Relaxed structures: Fm-3m K2Te(110) on Pm-3m CsCl(110)

1 cell of K2Te(110) on 2 of CsCl(110), with [1-10] along [1-10]; the film is strained by +0.7% and +0.7% in the plane and −0.5% along its normal. The learned potential PET-MAD placed the film on the substrate, for up to three pairs of terminations. DFT then relaxed up to 6 Å on each side of the interface, with the rest of the substrate held and the rest of the film rigid, and the same atoms of each slab alone.

The interface (14 Cl, 14 Cs, 14 K and 7 Te atoms), relaxed in r2SCAN+rVV10:
49
Lattice="0 5.7877 0 -8.185 0 0 0 0 50.4" pbc="T T F"
Cs -8.181 -0.001 6.528
Cs -4.089 -0.001 6.528
Cl -6.138 2.89 6.548
Cl -2.046 2.89 6.548
Cl -6.141 0.001 9.394
Cl -2.049 0.001 9.394
Cs -8.177 2.9 9.416
Cs -4.085 2.9 9.416
Cs -4.092 0 12.327
Cs 0 0 12.327
Cl -6.139 2.894 12.327
Cl -2.046 2.894 12.327
Cl -6.139 0 15.22
Cl -2.046 0 15.22
Cs -4.092 2.894 15.22
Cs 0 2.894 15.22
Cs -4.092 0 18.114
Cs 0 0 18.114
Cl -6.139 2.894 18.114
Cl -2.046 2.894 18.114
Cl -6.133 0.001 21.022
Cl -2.042 0 20.966
Cs -8.178 2.897 21.022
Cs -4.093 2.893 21.034
Cl -2.033 2.893 23.798
Cs -0.04 0.002 23.885
Cs -4.026 5.785 23.892
Cl -6.122 2.894 24.289
K -3.952 2.888 26.772
K -0.095 2.887 26.766
Te -2.024 5.781 27.057
Te -6.113 2.881 29.597
K -8.111 5.775 29.748
K -4.113 5.774 29.754
K -8.156 2.877 32.544
K -4.063 2.877 32.544
Te -2.017 5.771 32.544
Te -6.11 2.877 35.403
K -8.156 5.771 35.403
K -4.063 5.771 35.403
K -8.156 2.877 38.263
K -4.063 2.877 38.263
Te -2.017 5.771 38.263
K -8.136 5.775 41.073
K -4.088 5.772 41.068
Te -6.116 2.882 41.178
Te -2.026 5.779 43.817
K -3.893 2.888 43.892
K -0.164 2.882 43.885

The strained slab of Fm-3m K2Te(110) alone (14 K and 7 Te atoms), relaxed in r2SCAN+rVV10:
21
Lattice="0 5.7877 0 -8.185 0 0 0 0 30.24" pbc="T T F"
K -3.886 2.879 6.632
K -0.157 2.873 6.639
Te -2.021 5.769 6.706
Te -6.109 2.872 9.347
K -8.129 5.766 9.45
K -4.082 5.763 9.454
K -8.149 2.868 12.26
K -4.057 2.868 12.26
Te -2.01 5.762 12.26
Te -6.103 2.868 15.12
K -8.149 5.762 15.12
K -4.057 5.762 15.12
K -8.149 2.868 17.979
K -4.057 2.868 17.979
Te -2.01 5.762 17.979
K -8.13 5.765 20.789
K -4.082 5.763 20.784
Te -6.11 2.872 20.894
Te -2.02 5.769 23.534
K -3.887 2.879 23.608
K -0.158 2.873 23.601
